Relaxed surfaces of KRh2NaSn5 (I4/mcm)

Miller indices refer to the conventional cell with roughly a = 7.2 Å, c = 17.9 Å. A slab's termination, or an adsorbate's site, needn't be the most stable one. Unless it was free, the lattice is the bulk crystal's, which may come from another functional.

A (001) slab (4 K, 4 Na, 8 Rh and 20 Sn atoms), relaxed in r2SCAN:
36
Lattice="7.1586 0 0 0 7.1586 0 0 0 33.6642" pbc="T T F"
Na 0 3.579 7.965
K 0 0 8.364
Sn 4.607 1.138 10.465
Sn 2.552 6.02 10.465
Sn 1.146 2.509 10.56
Sn 6.013 4.65 10.56
Sn 0 0 12.264
Rh 2.555 1.025 12.319
Rh 6.12 2.549 12.316
Rh 1.039 4.61 12.316
Rh 4.604 6.133 12.319
Sn 3.579 3.579 12.38
Sn 4.704 1.085 14.111
Sn 1.077 2.455 14.116
Sn 6.081 4.703 14.116
Sn 2.455 6.073 14.111
Na 3.579 0 16.827
Na 0 3.579 16.837
K 3.579 3.579 16.783
K 0 0 16.881
Sn 2.502 1.124 19.549
Sn 4.657 6.035 19.549
Sn 6.034 2.494 19.553
Sn 1.124 4.664 19.553
Sn 0 0 21.284
Rh 4.618 1.03 21.349
Rh 1.024 2.554 21.345
Rh 6.134 4.605 21.345
Rh 2.54 6.128 21.349
Sn 3.579 3.579 21.401
Sn 2.434 1.071 23.104
Sn 4.725 6.088 23.104
Sn 6.131 2.441 23.199
Sn 1.028 4.718 23.199
K 3.579 3.579 25.3
Na 3.579 0 25.699

A (211) slab (8 K, 8 Na, 16 Rh and 40 Sn atoms), relaxed in r2SCAN with the first 23 atoms held:
72
Lattice="10.3713 0 0 2.9596 14.1879 0 0 0 28.5611" pbc="T T F"
Rh 12.805 14.163 12.251
Rh 4.195 10.702 12.487
Sn 5.43 8.255 12.704
Rh 6.665 5.807 12.922
Rh 8.426 2.346 13.157
Na 2.715 3.224 13.492
Sn 5.853 3.193 13.481
K 9.381 10.318 13.492
Sn 10.522 13.97 13.848
Sn 9.001 4.838 14.109
Sn 2.621 9.15 14.085
Sn 2.96 12.382 14.281
Sn 0.339 1.426 14.476
Sn 4.33 5.738 14.452
Sn 5.769 10.794 14.713
K 3.95 0.258 15.069
Sn 7.478 7.383 15.08
Na 10.616 7.352 15.069
Rh 4.905 8.23 15.404
Rh 6.665 4.769 15.639
Sn 7.901 2.321 15.857
Rh 12.096 14.061 16.075
Rh 3.485 10.601 16.31
Sn 6.171 6.789 7.658
Sn 6.82 3.711 8.228
K 10.854 12.294 8.215
Na 3.056 6.791 8.279
Sn 10.35 5.084 8.624
Sn 8.301 8.496 8.589
K 3.118 2.603 9.161
Rh 9.108 2.909 9.338
Sn 10.325 0.474 9.361
Rh 8.032 5.857 9.428
Sn 3.671 9.556 9.978
Rh 6.04 8.092 10.089
Na 10.862 9.076 10.202
Rh 3.773 12.336 10.179
Sn 5.286 5.521 10.466
Sn 6.187 10.854 10.515
Sn 7.672 0.957 10.857
Sn 7.967 4.135 11.332
Sn 8.362 7.516 11.532
Na 8.126 13.362 11.514
Sn 10.708 2.524 11.575
Sn 12.063 11.666 11.554
K 1.674 6.174 11.864
Sn 5.038 13.437 12.156
K 1.19 4.44 16.682
Na 8.25 11.254 16.735
Sn 11.335 11.439 16.808
Sn 2.578 8.108 16.931
Sn 4.722 3.324 17
Sn 5.36 6.53 17.41
Sn 3.88 13.029 17.475
Sn 9.675 14.076 17.586
Sn 5.684 9.772 17.65
Sn 8.005 5.091 18.112
Rh 7.029 2.586 18.25
Na 2.377 1.524 18.281
Sn 9.603 1.475 18.327
Rh 11.896 13.076 18.883
Rh 4.029 8.318 19.122
Sn 2.853 10.682 19.182
Rh 5.356 4.703 19.314
K 10.316 8.061 19.316
Sn 2.988 5.826 19.7
Sn 4.917 2.141 19.976
K 6.712 12.643 20.005
Na 10.488 4.04 20.284
Sn 7.553 0.699 20.419
Sn 5.591 6.968 20.75
Sn 7.347 3.763 20.834

A (103) slab (12 K, 12 Na, 24 Rh and 60 Sn atoms), relaxed in r2SCAN with the first 40 atoms held:
108
Lattice="7.1586 0 0 0 28.0887 0 0 0 29.402" pbc="T T F"
K 0 3.278 12.394
Na 3.579 3.278 12.394
Na 0 17.323 12.394
K 3.579 17.323 12.394
Sn 1.103 6.926 12.88
Rh 1.028 9.718 12.885
Sn 4.683 20.971 12.88
Rh 4.608 23.763 12.885
Sn 2.476 11.987 13.33
Sn 6.055 26.032 13.33
Sn 3.579 8.932 13.548
Sn 0 22.977 13.548
Sn 4.683 5.877 13.765
Sn 1.103 19.921 13.765
Rh 6.13 8.146 14.21
Sn 6.055 10.938 14.215
Rh 2.551 22.19 14.21
Sn 2.476 24.982 14.215
Na 0 0.542 14.701
K 3.579 0.542 14.701
K 0 14.586 14.701
Na 3.579 14.586 14.701
Sn 2.476 4.19 15.187
Rh 2.551 6.982 15.192
Sn 6.055 18.234 15.187
Rh 6.13 21.026 15.192
Sn 1.103 9.251 15.637
Sn 4.683 23.295 15.637
Sn 0 6.196 15.855
Sn 3.579 20.24 15.855
Sn 6.055 3.14 16.072
Sn 2.476 17.185 16.072
Rh 4.608 5.409 16.517
Sn 4.683 8.201 16.522
Rh 1.028 19.454 16.517
Sn 1.103 22.246 16.522
Na 0 11.849 17.008
K 3.579 11.849 17.008
K 0 25.894 17.008
Na 3.579 25.894 17.008
K 4.223 24.595 7.621
Na 2.226 10.898 7.694
Sn 5.018 27.839 8.075
Sn 1.13 13.677 8.196
Sn 3.639 17.663 8.787
Sn 0.461 3.632 8.867
Sn 0.654 0.51 9.149
Sn 3.106 2.429 9.195
Sn 4.94 11.666 9.219
Sn 3.952 14.615 9.237
Sn 6.363 16.6 9.191
Sn 1.191 25.598 9.181
Rh 1.708 16.01 9.349
Rh 5.65 1.974 9.382
Na 0.978 6.929 9.701
K 4.595 5.695 9.761
K 0.824 19.858 9.84
Na 4.425 20.785 9.764
Rh 3.104 27.876 9.976
Rh 6.446 14.044 10.091
Rh 2.589 12.52 10.49
Sn 6.103 23.728 10.517
Rh 6.13 26.599 10.458
Sn 2.572 9.696 10.553
Sn 0.106 11.628 11.161
Sn 3.651 25.609 11.212
Sn 2.472 22.667 11.449
Sn 6.065 8.612 11.451
Sn 5.072 0.677 11.602
Sn 1.448 14.706 11.609
Rh 4.626 10.887 11.898
Rh 0.984 24.943 11.884
Sn 1.215 27.634 11.986
Sn 4.73 13.58 12.063
Sn 1.151 1.548 17.339
Sn 4.795 15.582 17.416
Rh 1.047 4.241 17.504
Rh 4.563 18.273 17.518
Sn 5.027 0.422 17.793
Sn 1.493 14.451 17.8
Sn 2.486 6.516 17.951
Sn 6.051 20.55 17.953
Sn 3.685 3.5 18.241
Sn 0.072 17.608 18.19
Sn 6.151 5.432 18.849
Rh 6.168 2.608 18.912
Rh 2.551 16.617 18.944
Sn 2.523 19.488 18.885
Rh 2.867 1.084 19.311
Rh 6.683 15.34 19.426
K 1.016 9.432 19.641
Na 0.846 22.431 19.638
K 4.403 23.358 19.562
Na 4.557 8.199 19.701
Rh 2.071 13.153 20.02
Rh 5.288 27.207 20.053
Sn 0.373 0.513 20.165
Sn 1.361 3.462 20.183
Sn 6.686 12.699 20.207
Sn 4.77 17.619 20.221
Sn 2.784 26.616 20.211
Sn 4.233 14.618 20.253
Sn 4.041 11.496 20.535
Sn 0.06 25.553 20.615
Sn 4.71 1.451 21.206
Sn 1.438 15.378 21.327
Na 5.805 4.23 21.708
K 0.644 18.622 21.781

A (312) slab (10 K, 10 Na, 20 Rh and 50 Sn atoms), relaxed in r2SCAN with the first 26 atoms held:
90
Lattice="10.3713 0 0 0.489 20.3667 0 0 0 26.5406" pbc="T T F"
Rh 2.434 13.574 11.541
Sn 0.339 0.647 11.768
Sn 9.001 4.074 11.933
K 9.381 9.584 12.172
K 4.439 19.767 12.172
Sn 4.33 4.91 12.412
Sn 2.621 8.338 12.577
Rh 1.015 15.777 12.803
Sn 10.522 13.136 13.089
Rh 9.625 19.232 13.107
Sn 7.901 1.317 13.27
Na 0.245 6.409 13.27
Sn 7.478 6.438 13.287
Sn 2.96 11.501 13.27
Na 5.675 16.592 13.27
Sn 8.813 16.564 13.254
Rh 6.665 3.769 13.434
Sn 5.769 9.865 13.452
Rh 4.905 7.225 13.737
Sn 3.298 14.664 13.964
Sn 1.589 18.091 14.129
K 1.48 3.234 14.368
K 6.91 13.418 14.368
Sn 7.29 18.927 14.608
Sn 5.092 1.988 14.773
Rh 3.485 9.427 14.999
K 5.018 2.517 7.476
Sn 8.096 0.541 8.13
K 6.543 14.537 8.242
Sn 5.895 6.049 8.324
Sn 9.492 17.42 8.298
Sn 2.583 19.09 8.393
Na 5.937 18.778 8.516
Sn 3.958 9.35 8.583
Na 9.428 9.736 8.564
Sn 2.762 14.462 8.733
Sn 0.35 1.876 8.889
Sn 8.115 3.818 8.87
Rh 1.568 16.831 9.129
Sn 6.338 10.858 9.199
Rh 3.911 12.181 9.174
Rh 6.833 8.262 9.287
Rh 10.623 19.646 9.375
K 2.056 6.313 9.499
Sn 8.825 6.644 9.755
Sn 1.785 11.194 10.281
Sn 10.528 14.728 10.374
Rh 8.498 1.614 10.636
Sn 8.069 19.359 10.801
Na 2.709 2.656 10.905
Rh 6.624 5.324 10.897
Sn 5.994 2.667 10.962
Na 8.179 12.799 10.986
Sn 5.312 7.682 11.192
Rh 4.262 10.165 11.185
Sn 3.285 16.19 11.223
Sn 0.518 17.862 11.259
Sn 5.043 12.909 11.365
Sn 0.876 10.092 15.176
Sn 5.401 5.14 15.281
Sn 2.635 6.811 15.317
Sn 0.607 15.32 15.349
Rh 1.657 12.836 15.356
Na 8.111 10.203 15.554
Rh 9.666 17.677 15.644
Na 3.21 20.346 15.636
Sn 10.297 20.334 15.579
Sn 8.221 3.642 15.74
Rh 7.303 1.02 15.905
Sn 5.763 8.273 16.167
Sn 4.135 11.807 16.26
Sn 7.466 16.357 16.786
K 3.863 16.688 17.042
Rh 5.668 3.356 17.165
Sn 9.953 12.143 17.341
Rh 9.457 14.74 17.254
Rh 4.351 6.17 17.411
Rh 2.009 10.821 17.367
Sn 5.08 0.759 17.652
Sn 8.175 19.183 17.67
Sn 3.157 8.539 17.807
Na 10.353 4.223 18.025
Na 6.863 13.265 17.976
Sn 1.961 13.652 17.958
Sn 3.336 3.912 18.148
Sn 6.798 5.581 18.243
Sn 10.395 16.953 18.217
K 9.747 8.464 18.299
Sn 7.705 2.094 18.411
K 0.413 0.118 19.065

A (312) slab (10 K, 10 Na, 20 Rh and 50 Sn atoms), relaxed in r2SCAN with the first 28 atoms held:
90
Lattice="10.3713 0 0 0.489 20.3667 0 0 0 26.3011" pbc="T T F"
Rh 4.195 10.119 11.238
Sn 3.298 16.215 11.256
Rh 2.434 13.574 11.541
Sn 0.339 0.647 11.768
Sn 9.001 4.074 11.933
K 9.381 9.584 12.172
K 4.439 19.767 12.172
Sn 4.33 4.91 12.412
Sn 2.621 8.338 12.577
Rh 1.015 15.777 12.803
Sn 10.522 13.136 13.089
Rh 9.625 19.232 13.107
Sn 7.901 1.317 13.27
Na 0.245 6.409 13.27
Sn 7.478 6.438 13.287
Sn 2.96 11.501 13.27
Na 5.675 16.592 13.27
Sn 8.813 16.564 13.254
Rh 6.665 3.769 13.434
Sn 5.769 9.865 13.452
Rh 4.905 7.225 13.737
Sn 3.298 14.664 13.964
Sn 1.589 18.091 14.129
K 1.48 3.234 14.368
K 6.91 13.418 14.368
Sn 7.29 18.927 14.608
Sn 5.092 1.988 14.773
Rh 3.485 9.427 14.999
K 10.66 14.548 6.701
K 4.795 2.778 7.423
Sn 9.978 17.714 7.925
Sn 7.748 0.692 8.242
Sn 5.854 6.067 8.305
Sn 2.282 19.121 8.543
Sn 3.973 9.232 8.635
Na 9.542 9.587 8.61
Na 5.47 19.359 8.585
Sn 8.013 3.838 8.836
Sn 3.07 14.351 8.786
Sn 0.208 1.982 8.942
Rh 4.017 12.016 9.129
Rh 1.764 16.595 9.132
Sn 6.389 10.735 9.239
Rh 6.915 8.188 9.288
Rh 10.267 19.876 9.422
K 2.087 6.236 9.563
Sn 8.882 6.562 9.701
K 6.965 15.932 9.822
Sn 1.788 11.25 10.197
Sn 10.618 14.712 10.353
Rh 8.41 1.759 10.715
Na 8.267 12.699 10.848
Na 2.673 2.628 10.931
Rh 6.622 5.347 10.9
Sn 7.933 19.473 10.881
Sn 5.895 2.694 10.955
Sn 0.46 17.871 11.11
Sn 5.345 7.691 11.187
Sn 5.062 12.842 11.341
Sn 2.61 6.8 15.187
Sn 5.518 5.211 15.326
Sn 0.871 10.148 15.263
Rh 1.729 12.854 15.347
Sn 0.508 15.255 15.302
Sn 8.362 3.565 15.647
Rh 9.574 17.603 15.595
Sn 10.311 20.276 15.616
Rh 7.306 0.976 15.895
Na 3.298 20.223 15.854
Na 8.196 9.951 15.969
Sn 5.613 8.258 16.245
Sn 4.236 11.799 16.214
Rh 5.987 3.447 17.137
Sn 9.978 12.601 17.076
K 4.063 16.425 17.243
Rh 4.086 6.018 17.339
Rh 2.139 10.853 17.371
Sn 8.315 16.033 17.395
Sn 8.209 19.147 17.681
Sn 5.238 0.913 17.767
Sn 3.369 3.541 17.788
Sn 2.999 8.441 17.78
Rh 0.482 15.459 17.77
K 0.253 5.627 17.879
Na 6.859 13.061 18.024
Sn 0.672 18.056 17.993
Sn 2.13 13.405 18.189
Sn 8.016 2.15 18.325
Na 0.709 1.105 18.431
Sn 5.998 5.298 18.973

A (114) slab (8 K, 8 Na, 16 Rh and 40 Sn atoms), relaxed in r2SCAN with the first 24 atoms held:
72
Lattice="10.1238 0 0 5.0619 13.5806 0 0 0 29.056" pbc="T T F"
Sn 12.655 11.589 12.537
Rh 6.139 0.373 12.841
Rh 9.047 0.373 12.841
Na 7.593 7.164 12.841
Na 12.655 7.164 12.841
Sn 7.593 2.739 13.145
Sn 7.593 10.142 13.831
Rh 7.593 12.87 13.81
Sn 0.971 1.575 14.185
Sn 4.091 1.575 14.185
K 5.062 5.277 14.528
K 10.124 5.277 14.528
Sn 5.062 12.067 14.528
Sn 10.124 12.067 14.528
Sn 4.091 8.979 14.871
Sn 11.094 8.979 14.871
Sn 7.593 0.412 15.225
Rh 12.655 11.265 15.246
Sn 7.593 7.815 15.911
Na 2.531 3.39 16.215
Na 7.593 3.39 16.215
Rh 6.139 10.181 16.215
Rh 9.047 10.181 16.215
Sn 7.593 12.546 16.519
K 9.43 0.664 7.467
Sn 8.72 3.903 8.124
Sn 5.737 4.391 8.217
Sn 10.187 6.466 8.194
Sn 8.038 8.417 8.457
Na 7.658 11.759 8.866
Sn 2.283 1.786 9.013
Rh 7.523 6.081 9.297
Na 11.319 11.509 9.42
Rh 11.048 4.18 9.542
Sn 2.645 6.223 9.712
Rh 3.745 3.8 9.808
Sn 7.606 0.424 10.458
Rh 7.583 3.236 10.475
K 5.09 9.107 10.797
Sn 10.069 2.156 11.032
Sn 5.162 2.124 11.109
Sn 5.787 5.269 11.118
Sn 9.242 5.339 11.133
K 10.058 9.027 11.388
Sn 6.029 12.776 11.441
Sn 9.115 12.763 11.516
Rh 2.534 1.523 11.842
Sn 2.296 4.165 12.01
Sn 12.412 6.384 17.151
Rh 12.561 9.037 17.184
Sn 14.182 11.35 17.57
Sn 11.115 11.378 17.577
Sn 5.724 5.214 17.938
Sn 9.263 5.308 17.899
Sn 5.001 8.374 17.86
K 10.283 1.275 18.027
K 5.281 1.62 17.997
Sn 9.98 8.432 18.097
Rh 7.384 7.281 18.549
Sn 7.454 10.075 18.588
Sn 2.562 4.302 19.381
Rh 3.819 6.646 19.394
Rh 11.049 6.459 19.581
Rh 7.582 4.413 19.672
Na 8.89 12.411 19.674
Sn 12.444 8.756 20.04
Na 12.826 12.343 20.232
Sn 7.999 2.152 20.664
Sn 8.67 6.81 20.845
Sn 10.125 4.208 20.936
Sn 5.717 5.714 20.933
K 5.701 9.121 21.53

A (110) slab (6 K, 6 Na, 12 Rh and 30 Sn atoms), relaxed in r2SCAN with the first 22 atoms held:
54
Lattice="10.3713 0 0 -5.4302 8.8361 0 0 0 30.7457" pbc="T T F"
Sn 0 0 12.842
K 6.421 2.209 12.842
Sn 2.471 4.418 12.842
K -1.48 6.627 12.842
Sn 5.28 5.747 13.812
Sn 2.132 7.507 13.812
Rh 1.235 2.209 13.919
Na 5.186 0 15.373
Sn 9.271 1.727 15.373
Sn 3.571 2.691 15.373
Na -2.715 4.418 15.373
Sn 0.423 4.451 15.373
Rh 2.996 5.358 15.373
Rh 4.416 7.896 15.373
Sn -3.383 8.803 15.373
Rh 1.235 2.209 16.827
Sn 5.28 5.747 16.933
Sn 2.132 7.507 16.933
Sn 0 0 17.904
K 6.421 2.209 17.904
Sn 2.471 4.418 17.904
K -1.48 6.627 17.904
K 4.664 8.325 6.878
Sn 2.383 4.245 7.637
Sn 2.585 1.429 8.671
Sn -0.127 2.948 8.665
Rh 3.397 6.071 9.079
Na 5.285 0.105 9.675
Na -2.668 4.554 9.684
Sn 5.753 7.147 10.06
Sn 3.082 8.639 10.056
Rh 0.553 0.988 10.328
Rh 1.975 3.529 10.372
Sn 4.603 4.209 10.447
Sn 1.178 6.122 10.444
Sn 2.851 1.34 11.816
Sn -0.35 3.13 11.813
Rh 3.702 6.623 11.822
Sn 2.851 1.34 18.93
Sn -0.35 3.13 18.932
Rh 3.702 6.623 18.924
Sn 4.603 4.209 20.299
Sn 1.178 6.122 20.301
Rh 0.553 0.988 20.417
Rh 1.975 3.529 20.374
Sn 5.753 7.147 20.685
Sn 3.082 8.639 20.69
Na 5.285 0.105 21.071
Na -2.668 4.554 21.061
Rh 3.397 6.071 21.667
Sn 2.585 1.429 22.075
Sn -0.127 2.948 22.081
Sn 2.383 4.245 23.109
K 4.664 8.325 23.868

A (316) slab (12 K, 12 Na, 24 Rh and 60 Sn atoms), relaxed in r2SCAN with the first 42 atoms held:
108
Lattice="14.4933 0 0 -0.3499 17.6756 0 0 0 26.4248" pbc="T T F"
Rh 11.089 2.107 11.267
Sn 12.725 4.314 11.402
Na 9.015 8.733 11.402
Sn 5.304 13.152 11.402
Na 1.593 17.571 11.402
Rh 14.361 6.521 11.537
Sn 9.492 4.34 11.783
Rh 2.144 9.665 11.787
Sn 11.805 7.394 11.919
Sn 2.555 6.991 12.137
K 6.363 6.506 12.307
Sn 4.868 10.045 12.273
Sn 0.436 11.804 12.341
K 13.434 15.344 12.307
Sn 2.749 14.858 12.477
Sn 7.992 14.456 12.695
Rh 3.16 12.184 12.827
Sn 10.305 17.51 12.831
Rh 5.436 15.329 13.077
Na 3.711 4.279 13.212
Sn 0 8.698 13.212
Na 10.782 13.117 13.212
Sn 7.072 17.536 13.212
Rh 9.058 2.067 13.347
Rh 11.334 5.211 13.598
Sn 3.839 17.561 13.594
Sn 6.501 2.94 13.73
Sn 11.745 2.537 13.947
K 1.059 2.052 14.118
Sn 14.058 5.591 14.084
K 8.131 10.89 14.118
Sn 9.625 7.35 14.152
Sn 11.938 10.404 14.288
Sn 2.688 10.002 14.506
Rh 12.349 7.73 14.638
Sn 5.001 13.056 14.642
Rh 0.132 10.875 14.888
Sn 9.19 4.244 15.023
Na 5.479 8.663 15.023
Sn 1.768 13.082 15.023
Na 12.55 17.501 15.023
Rh 3.404 15.288 15.158
Sn 1.937 4.38 7.954
Sn 13.866 16.27 8.038
Na 7.499 0.131 8.093
Sn 8.814 15.235 8.12
Sn 6.056 12.903 8.225
K 2.98 15.176 8.332
Sn 1.181 1.147 8.453
Sn 11.761 2.992 8.596
K 10.586 6.416 8.557
Rh 11.431 15.732 8.65
Sn 14.011 5.874 8.851
Rh 13.04 0.696 8.997
Sn 6.526 8.896 9.05
Na 14.198 13.317 9.272
Sn 3.484 8.921 9.357
Rh 14.332 3.133 9.476
Na 7.18 4.408 9.526
Sn 10.632 0.072 9.584
Sn 4.158 5.525 9.598
Rh 1.926 6.903 9.58
Rh 5.063 10.979 9.782
Sn 0.136 8.898 9.978
Sn 2.513 11.885 10.117
Rh 7.628 13.9 10.099
Sn 7.807 11.294 10.247
K 4.564 1.889 10.341
Sn 5.844 16.041 10.4
K 11.679 10.896 10.48
Sn 10.313 14.409 10.545
Sn 8.343 1.66 10.731
Sn 1.547 4.348 11.042
Rh 8.44 16.543 11.034
Sn 13.676 1.267 11.401
Sn 0.895 16.239 14.974
Rh 6.177 0.771 15.33
Sn 12.763 13.006 15.666
Sn 6.176 15.643 15.698
Sn 4.328 2.835 15.792
K 2.788 6.474 15.945
Sn 6.447 5.946 16.047
K 9.923 15.32 16.042
Sn 8.775 1.223 16.054
Sn 11.807 5.487 16.309
Rh 7.007 3.356 16.372
Sn -0.11 8.584 16.436
Rh 9.126 6.41 16.678
Rh 12.423 10.397 16.79
Rh 0.218 14.406 16.851
Sn 4.006 17.387 16.85
Sn 10.95 8.286 17.036
Na 7.085 12.602 17.072
Sn 7.964 8.791 17.158
Na 0.136 4.293 17.251
Sn 9.986 11.161 17.324
Rh 1.633 16.785 17.385
Sn 0.035 11.778 17.622
Sn 2.759 14.4 17.776
K 3.35 10.789 17.919
Sn 13.524 16.487 17.923
Rh 3.583 1.876 18.054
K 11.575 2.077 18.075
Sn 1.027 1.323 18.302
Sn 6.418 1.581 18.256
Sn 5.024 4.243 18.474
Sn 7.976 4.799 18.474
Na 7.149 16.507 18.531

A (215) slab (10 K, 10 Na, 20 Rh and 50 Sn atoms), relaxed in r2SCAN with the first 41 atoms held:
90
Lattice="14.4933 0 0 -5.6537 13.3451 0 0 0 29.2015" pbc="T T F"
Sn 9.625 8.393 12.117
Sn 2.688 11.068 12.107
Sn 7.422 0.844 12.202
Sn 6.501 3.966 12.297
Sn -0.436 6.641 12.288
Rh 0.132 11.984 12.368
Rh -2.144 8.835 12.547
Sn 4.188 0.921 12.577
Sn 11.745 3.596 12.567
K 1.059 3.139 12.802
Na 5.479 9.811 12.802
Sn 9.19 5.433 13.402
Na 12.9 1.055 14.001
K 2.827 7.728 14.001
Sn 6.634 7.27 14.236
Sn -0.303 9.945 14.226
Rh 6.03 2.031 14.256
Rh -1.9 12.227 14.435
Sn 4.321 4.226 14.515
Sn -2.616 6.901 14.506
Sn -3.536 10.022 14.601
Sn 8.754 2.474 14.686
Sn -4.456 13.144 14.696
Rh 9.321 7.817 14.766
Rh 7.046 4.668 14.945
Sn 7.724 10.099 14.975
Sn 0.787 12.774 14.966
Na 0.175 5.644 15.2
K 4.595 12.317 15.2
Sn 3.886 1.266 15.8
K 12.016 3.561 16.4
Na 1.943 10.233 16.4
Sn 1.331 3.103 16.634
Sn 8.887 5.778 16.625
Rh 9.566 11.209 16.655
Rh 7.29 8.06 16.833
Sn 13.511 0.059 16.914
Sn 6.574 2.734 16.904
Sn 5.654 5.855 16.999
Sn 4.733 8.977 17.094
Sn -2.204 11.652 17.085
Sn 1.683 8.289 7.664
Na -1.028 10.039 7.944
Sn 5.137 13.062 8.444
Sn 9.217 2.119 9.415
Rh 1.725 10.234 9.431
Sn -1.485 5.495 9.515
Sn 12.803 1.575 9.639
Rh 0.062 7.622 9.628
Sn 4.382 10.497 9.602
Sn 0.466 12.562 9.603
Na 3.145 0.488 9.668
K 6.564 7.517 9.929
Sn -2.735 8.225 9.949
Rh 11.327 3.66 10.088
Sn 9.223 5.281 10.22
Rh 3.047 12.865 10.159
Sn 2.653 7.903 10.522
K 8.348 11.754 11.12
Sn -0.071 9.663 11.179
Na 3.825 5.169 11.399
Sn 10.698 0.628 11.686
Rh 11.334 6.177 11.775
Sn -2.566 11.471 11.813
Rh 9.11 2.976 11.997
Rh 3.871 3.829 17.276
Sn 2.396 6.285 17.319
Rh 1.726 0.496 17.384
Sn 10.018 8.569 17.35
Na 9.306 1.339 17.799
K -0.928 8.222 17.775
Sn 7.597 10.385 18.071
Sn 4.315 11.758 18.608
Sn 3.926 1.532 18.845
Sn 0.136 4.979 18.956
Rh 4.342 7.119 19.033
Rh 1.629 2.81 19.153
Sn -4.481 12.01 19.283
K 0.723 12.287 19.286
Na 10.221 6.166 19.385
Rh 6.934 12.449 19.419
Sn 7.004 7.238 19.573
Rh 5.782 9.533 19.59
Sn -0.393 1.274 19.653
Sn 3.111 4.894 19.859
Sn 3.119 9.262 20.014
K 6.362 3.845 20.219
Na 2.206 1.082 21.417
Sn 5.372 11.473 21.355
K 8.485 9.905 21.649

A (100) slab (6 K, 6 Na, 12 Rh and 30 Sn atoms), relaxed in r2SCAN:
54
Lattice="7.1586 0 0 0 18.1042 0 0 0 24.9254" pbc="T T F"
Sn 3.4 1.49 7.533
Sn 3.759 7.562 7.533
Sn 3.759 10.542 7.533
Sn 3.4 16.614 7.533
Sn 6.044 0 8.185
K 0 4.526 8.162
Sn 1.115 9.052 8.185
K 0 13.578 8.162
Rh 1.395 0 8.613
Rh 5.764 9.052 8.613
Na 3.579 4.526 8.76
Na 3.579 13.578 8.76
Rh 3.966 0 9.92
Rh 3.193 9.052 9.92
Sn 2.056 2.08 10.177
Sn 5.103 6.972 10.177
Sn 5.103 11.132 10.177
Sn 2.056 16.024 10.177
Sn 6.026 1.584 11.074
Sn 1.132 7.469 11.074
Sn 1.132 10.636 11.074
Sn 6.026 16.521 11.074
Rh 1.05 0 11.48
Rh 6.109 9.052 11.48
Sn 3.579 0 12.463
Na 0 4.526 12.463
K 3.579 4.526 12.463
Sn 3.579 9.052 12.463
Na 0 13.578 12.463
K 3.579 13.578 12.463
Rh 6.109 0 13.446
Rh 1.05 9.052 13.446
Sn 1.132 1.584 13.852
Sn 6.026 7.469 13.852
Sn 6.026 10.636 13.852
Sn 1.132 16.521 13.852
Sn 5.103 2.08 14.748
Sn 2.056 6.972 14.748
Sn 2.056 11.132 14.748
Sn 5.103 16.024 14.748
Rh 3.193 0 15.005
Rh 3.966 9.052 15.005
Na 3.579 4.526 16.165
Na 3.579 13.578 16.165
Rh 5.764 0 16.312
Rh 1.395 9.052 16.312
Sn 1.115 0 16.741
Sn 6.044 9.052 16.741
K 0 4.526 16.763
K 0 13.578 16.763
Sn 3.759 1.49 17.392
Sn 3.4 7.562 17.392
Sn 3.4 10.542 17.392
Sn 3.759 16.614 17.392

A (314) slab (12 K, 12 Na, 24 Rh and 60 Sn atoms), relaxed in r2SCAN with the first 42 atoms held:
108
Lattice="10.3713 0 0 -5.4302 22.0917 0 0 0 27.7078" pbc="T T F"
Sn -2.809 17.136 11.647
Na 2.715 9.831 11.829
Sn -2.048 20.89 11.799
Na 5.186 20.877 11.829
Sn -0.423 9.818 11.86
Sn 0.339 13.572 12.012
Sn 4.33 4.116 12.271
Rh 6.665 5.641 12.411
Sn 5.092 7.87 12.423
Rh 7.375 9.455 12.691
Sn 5.43 1.105 12.842
K 1.48 6.628 12.842
Sn -2.471 12.151 12.842
K 3.95 17.674 12.842
Rh -1.945 14.847 12.993
Sn 0.339 16.432 13.26
Rh -1.235 18.661 13.272
Sn 1.1 20.186 13.412
Sn 5.092 10.73 13.671
Sn 5.853 14.484 13.824
Na 0.245 3.425 13.854
Sn 7.478 3.412 13.884
Na 2.715 14.471 13.854
Sn 8.239 7.166 14.036
Sn -3.571 19.801 14.296
Sn 2.621 1.463 14.448
Rh -1.235 21.326 14.436
Rh 4.905 3.049 14.715
K 9.381 0.222 14.866
Sn 5.43 5.745 14.866
K 1.48 11.267 14.866
Sn -2.471 16.79 14.866
Rh 5.956 8.44 15.017
Sn -2.132 10.026 15.285
Rh 6.665 12.254 15.297
Sn -1.37 13.78 15.437
Sn 2.621 4.324 15.696
Sn 3.383 8.077 15.848
Na 0.245 8.064 15.879
Sn -0.423 19.097 15.909
Na 2.715 19.11 15.879
Sn 5.769 0.759 16.061
Na 2.506 2.028 7.399
Sn 0.163 4.263 7.957
Sn 9.86 0.985 8.056
Sn 0.536 20.805 8.084
Sn -1.407 16.583 8.228
K -2.917 20.022 8.452
Sn 7.771 3.193 8.611
K 4.37 8.445 8.577
Sn 0.127 13.938 8.736
Rh 0.618 18.186 8.678
Sn 0.421 7.068 8.911
Rh 7.528 0.694 9.077
Rh 8.558 5.639 9.103
Sn 0.924 10.989 9.211
Na 5.414 16.537 9.238
Rh -0.966 9.205 9.397
Na 2.859 5.079 9.521
Sn 2.043 16.13 9.48
Sn 4.946 1.353 9.575
Sn 2.814 20.073 9.747
Sn 5.898 5.273 9.791
Sn 7.082 10.42 10.04
Sn -2.585 14.356 10.296
Rh -1.207 12.04 10.392
K 4.167 13.009 10.358
Rh -0.339 15.994 10.723
Sn 7.849 7.528 10.811
K 1.572 1.961 10.982
Sn 0.001 18.666 11.005
Rh 0.557 21.284 10.962
Rh 6.643 2.916 11.188
Sn 8.981 4.44 11.397
Sn 8.289 0.763 11.558
Sn 5.042 17.133 16.149
Sn 4.35 13.455 16.311
Rh 6.688 14.98 16.52
K 1.387 15.934 16.726
Rh -3.028 18.703 16.746
Sn -2.472 21.321 16.703
Sn 5.482 10.367 16.897
Rh 3.298 1.902 16.984
Rh 4.167 5.855 17.315
Sn 5.545 3.539 17.412
K 9.164 4.887 17.35
Sn 6.249 7.475 17.667
Sn -2.939 12.622 17.917
Sn 5.087 19.915 17.961
Sn -1.987 16.543 18.133
Sn 0.917 1.765 18.228
Na 0.1 12.817 18.187
Rh 3.925 8.691 18.311
Na 7.917 1.359 18.47
Sn 2.035 6.907 18.497
Rh 4.773 12.256 18.605
Rh 5.803 17.201 18.631
Sn 2.538 10.828 18.797
Sn 2.833 3.957 18.972
Rh -3.089 21.801 19.03
K -1.41 9.45 19.131
Sn 5.56 14.702 19.097
K 0.446 19.966 19.255
Sn 4.367 1.313 19.48
Sn -3.007 19.182 19.624
Sn 3.471 16.911 19.652
Sn 2.797 13.633 19.75
Na 0.454 15.868 20.308
